Relaxed surfaces of PdSn2 (Cmce)

Miller indices refer to the conventional cell with roughly a = 12.3 Å, b = 6.5 Å, c = 6.5 Å. A slab's termination, or an adsorbate's site, needn't be the most stable one. Unless it was free, the lattice is the bulk crystal's, which may come from another functional.

A (110) slab (8 Pd and 16 Sn atoms), relaxed in r2SCAN:
24
Lattice="6.5369 0 0 0 6.9446 0 0 0 24.7474" pbc="T T F"
Sn 1.426 5.496 7.087
Pd 3.271 3.657 7.857
Sn 1.524 1.579 8.013
Sn 4.975 1.56 8.019
Sn 5.57 4.78 8.724
Pd 3.323 6.426 8.869
Sn 2.035 4.269 10.083
Pd 6.475 2.518 10.329
Sn 1.598 0.348 10.927
Sn 4.88 0.333 10.927
Pd 6.443 5.108 11.647
Sn 4.242 3.368 11.759
Sn 0.974 2.834 12.988
Pd 3.174 1.094 13.1
Sn 1.612 5.868 13.82
Sn 4.866 5.854 13.82
Pd 3.206 3.684 14.419
Sn 5.304 1.933 14.665
Pd 0.055 6.72 15.879
Sn 2.302 1.422 16.024
Sn 1.707 4.642 16.729
Sn 4.792 4.623 16.734
Pd 0.003 2.545 16.89
Sn 4.694 0.706 17.66

A (311) slab (16 Pd and 32 Sn atoms), relaxed in r2SCAN:
48
Lattice="9.2434 0 0 -2.3127 9.2526 0 0 0 25.4036" pbc="T T F"
Sn 0.043 1.916 7.07
Sn 2.336 6.024 7.334
Sn 6.934 5.991 7.324
Pd 2.269 3.241 7.934
Pd 7.027 3.238 7.896
Sn 6.214 0.57 8.035
Sn 3.062 0.568 8.055
Pd -0.032 7.181 8.639
Pd 4.659 7.158 8.61
Sn 4.648 4.313 8.723
Sn 6.933 8.758 8.843
Sn 0.023 4.459 8.86
Sn 2.326 7.519 10.094
Sn 2.344 2.563 10.492
Sn 6.931 2.584 10.467
Pd 0.039 9.04 10.808
Pd 4.612 9.062 10.754
Sn 5.476 6.349 11.095
Sn -0.844 6.405 11.204
Pd 0.023 3.729 11.585
Pd 4.638 3.739 11.581
Sn 0.013 0.863 11.868
Sn 4.63 0.902 11.963
Sn 2.335 5.315 12.095
Sn 6.911 3.993 13.308
Sn 4.616 8.406 13.441
Sn -0.01 8.445 13.536
Pd -0.021 5.579 13.818
Pd 4.608 5.569 13.823
Sn 0.847 2.903 14.2
Sn 3.77 2.959 14.308
Pd 4.633 0.246 14.65
Pd -0.037 0.268 14.595
Sn 2.315 6.724 14.936
Sn 6.901 6.745 14.912
Sn 6.92 1.789 15.31
Sn -0.021 4.849 16.544
Sn 2.312 0.55 16.56
Sn 4.598 4.995 16.681
Pd 0.035 2.127 16.764
Pd 4.587 2.15 16.793
Sn 6.184 8.74 17.349
Sn 3.032 8.738 17.368
Pd 2.219 6.07 17.507
Pd 6.977 6.067 17.47
Sn 2.312 3.317 18.08
Sn 6.91 3.284 18.07
Sn -0.04 7.392 18.333

A (111) slab (24 Pd and 48 Sn atoms), relaxed in r2SCAN:
72
Lattice="9.5372 0 0 3.9017 12.6946 0 0 0 27.2695" pbc="T T F"
Sn 7.801 1.779 7.223
Sn 8.405 11.425 7.224
Sn 3.552 2.916 8.22
Sn 9.344 4.044 8.227
Sn 10.298 9.292 8.234
Sn 6.093 9.982 8.236
Sn 6.967 6.101 8.333
Sn 4.137 12.473 8.294
Pd 2.886 0.225 9
Pd 6.395 3.435 8.98
Pd 9.612 6.644 9.04
Pd 3.461 9.856 9.012
Sn 2.621 7.343 9.847
Sn 5.366 1.044 9.923
Pd 1.954 4.584 9.901
Pd 5.389 7.837 9.861
Pd 8.158 1.412 10.027
Pd 8.668 10.979 9.994
Sn 4.694 5.073 10.309
Sn 1.296 1.955 10.376
Sn 8.046 8.358 10.388
Sn 11.369 11.46 10.387
Sn 7.359 3.569 11.519
Sn 9.433 5.564 11.509
Sn 4.496 9.907 11.529
Sn 6.595 11.899 11.517
Sn 5.892 7.199 12.531
Sn 8.71 0.868 12.64
Sn 2.524 4.053 12.558
Sn 9.236 10.403 12.614
Sn 4.724 1.72 12.734
Sn 11.445 8.046 12.683
Pd 1.898 1.36 13.083
Pd 5.247 4.512 13.052
Pd 8.621 7.694 13.07
Pd 11.949 10.87 13.104
Pd 7.103 2.596 14.218
Pd 10.452 5.748 14.187
Pd 4.303 8.932 14.165
Pd 7.631 12.108 14.2
Sn 7.627 5.388 14.535
Sn 3.64 6.24 14.629
Sn 4.807 11.756 14.586
Sn 9.827 3.055 14.712
Sn 7.016 9.399 14.655
Sn 10.36 12.603 14.739
Sn 11.756 9.895 15.74
Sn 2.917 1.543 15.761
Sn 4.992 3.538 15.751
Sn 9.657 7.903 15.752
Sn 11.054 5.152 16.894
Sn 4.883 8.343 16.883
Sn 8.206 11.445 16.881
Sn 7.656 2.035 16.961
Pd 4.192 5.696 17.243
Sn 6.985 6.063 17.346
Pd 7.584 8.824 17.275
Pd 0.86 2.523 17.368
Pd 10.863 11.965 17.408
Sn 4.093 12.459 17.422
Pd 2.738 0.464 18.23
Pd 5.955 3.673 18.289
Pd 9.464 6.883 18.269
Pd 3.254 9.947 18.257
Sn 5.383 1.007 18.936
Sn 3.006 3.064 19.042
Sn 8.799 4.191 19.049
Sn 2.577 7.329 18.976
Sn 10.159 9.82 19.034
Sn 5.954 10.511 19.036
Sn 4.549 5.329 20.046
Sn 7.847 8.378 20.045

A (201) slab (12 Pd and 24 Sn atoms), relaxed in r2SCAN:
36
Lattice="6.5352 0 0 -3.2676 8.96 0 0 0 26.2661" pbc="T T F"
Sn 1.896 1.124 7.296
Sn -1.623 5.767 7.463
Sn 1.572 5.836 7.451
Sn 5.184 1.613 7.716
Pd 3.325 8.086 7.683
Pd 3.168 3.557 7.843
Sn 0.834 3.269 9.222
Pd 3.262 1.421 9.839
Sn -1.595 8.089 9.81
Sn 1.612 8.104 9.752
Pd -0.022 5.822 9.922
Sn 4.312 4.054 10.167
Sn 2.23 5.523 11.62
Pd 0.008 3.781 11.94
Sn 1.602 1.512 12.022
Sn 4.904 1.495 12.045
Pd 3.26 8.128 12.055
Sn -1.041 6.404 12.453
Sn 1.041 7.904 13.813
Sn 1.666 3.835 14.244
Sn 4.899 3.852 14.221
Pd 3.275 6.179 14.211
Pd 3.259 1.566 14.326
Sn -2.23 8.784 14.646
Sn 5.491 1.293 16.099
Pd 0.022 8.485 16.344
Pd 0.006 3.926 16.428
Sn -1.612 6.204 16.514
Sn 1.595 6.218 16.457
Sn 2.434 2.079 17.044
Pd 0.099 1.79 18.423
Sn 4.619 3.735 18.55
Pd 3.21 6.222 18.584
Sn -1.572 8.471 18.815
Sn 1.623 8.54 18.803
Sn 1.371 4.223 18.97

A (221) slab (16 Pd and 32 Sn atoms), relaxed in r2SCAN:
48
Lattice="6.9446 0 0 -3.0749 14.2891 0 0 0 23.5981" pbc="T T F"
Sn 0.171 3.876 7.281
Sn -1.474 10.954 7.314
Sn 2.704 7.826 7.374
Sn 4.251 0.185 7.563
Pd 2.37 2.209 7.557
Sn 3.207 4.823 7.639
Pd 3.283 12.675 7.6
Sn 1.61 10.674 8.128
Sn 0.218 0.873 8.405
Sn -1.279 8.014 8.389
Pd 4.962 2.716 8.613
Pd 0.854 6.199 8.744
Sn 5.644 5.014 9.893
Pd 3.496 6.734 9.878
Pd -0.519 10.401 9.929
Sn 4.284 12.15 9.953
Sn 0.389 13.127 10.138
Sn 2.74 2.129 10.159
Sn 1.253 8.292 10.48
Sn 1.774 4.764 10.886
Sn 5.832 1.992 11.122
Sn 4.271 9.112 11.096
Pd 2.071 10.931 11.073
Pd 1.035 0.254 11.182
Pd 3.629 0.747 12.416
Pd -0.482 4.359 12.526
Sn 4.263 6.177 12.502
Sn 2.702 13.298 12.477
Sn -0.185 10.526 12.712
Sn 0.337 6.997 13.118
Sn -1.15 13.16 13.439
Sn 1.201 2.163 13.46
Sn 4.25 3.14 13.645
Pd 2.108 4.888 13.669
Pd 5.038 8.556 13.72
Sn 2.89 10.276 13.705
Pd 0.736 9.091 14.854
Pd 3.572 12.574 14.985
Sn 4.447 0.128 15.193
Sn 2.868 7.275 15.209
Sn -0.021 4.616 15.47
Sn 0.413 0.816 16.035
Pd 5.251 2.615 15.998
Sn -1.617 10.467 15.959
Pd -0.781 13.08 16.041
Sn -1.114 7.464 16.224
Sn 3.064 4.336 16.284
Sn 1.418 11.414 16.317
